Monoclinic Ti6Si3N2 from first principles

This crystal was built from Ti6C3N2 (C2/m; itself a constructed crystal) by replacing C by Si.

We optimised the atoms and lattice with plane-wave r2SCAN in VASP, keeping the symmetry. For comparison we relaxed it with PBEsol (VASP) and the machine-learned potential PET-MAD-S 1.6.

Computing times, on virtual CPUs of a shared AMD EPYC server
Method | k-points | One run
r2SCAN (VASP) | 7×7×6 | 3.4 min on 12 CPUs
PBEsol (VASP) | 7×7×6 | 2.3 min on 6 CPUs
PET-MAD-S 1.6 | n/a | under 1 s on 1 CPU
One run is the wall time to compute the 11-atom cell from scratch, at fixed geometry with those k-points, plus any analysis of its bands, orbitals and charges, which differs between methods.

The cell's proportions changed by 31% as it relaxed. The density of states is a broadened average over interpolated bands, and can be 20% or more from the value at the Fermi level itself.

data_Ti6Si3N2
_symmetry_space_group_name_H-M 'C2/m'
_symmetry_Int_Tables_number 12
_cell_length_a 5.167
_cell_length_b 9.377
_cell_length_c 6.483
_cell_angle_alpha 90
_cell_angle_beta 104.81
_cell_angle_gamma 90
loop_
_atom_site_label
_atom_site_fract_x
_atom_site_fract_y
_atom_site_fract_z
Si1 0 0 0
Si2 0 0.3711 0
N1 0 0.1691 0.5
Ti1 0.2124 0 0.6668
Ti2 0.2519 0.1835 0.3035

Property | Method and value
Formation energy (eV/atom) | r2SCAN gives −0.957, PBEsol gives −1.018, PET-MAD-S 1.6 gives −0.984
Volume per atom (Å³) | r2SCAN gives 13.80, PBEsol gives 13.48, PET-MAD-S 1.6 gives 13.79
Bulk modulus (GPa) | PET-MAD-S 1.6 gives 143
Density of states within 0.4 eV of E_F (states/eV per atom) | r2SCAN gives 0.58, PBEsol gives 0.63

It has no band gap in r2SCAN, and the states at the Fermi level are mainly Ti d.

At 0 K, PET-MAD-S 1.6 finds it unstable, with imaginary vibration at the zone centre (down to 74i cm⁻¹).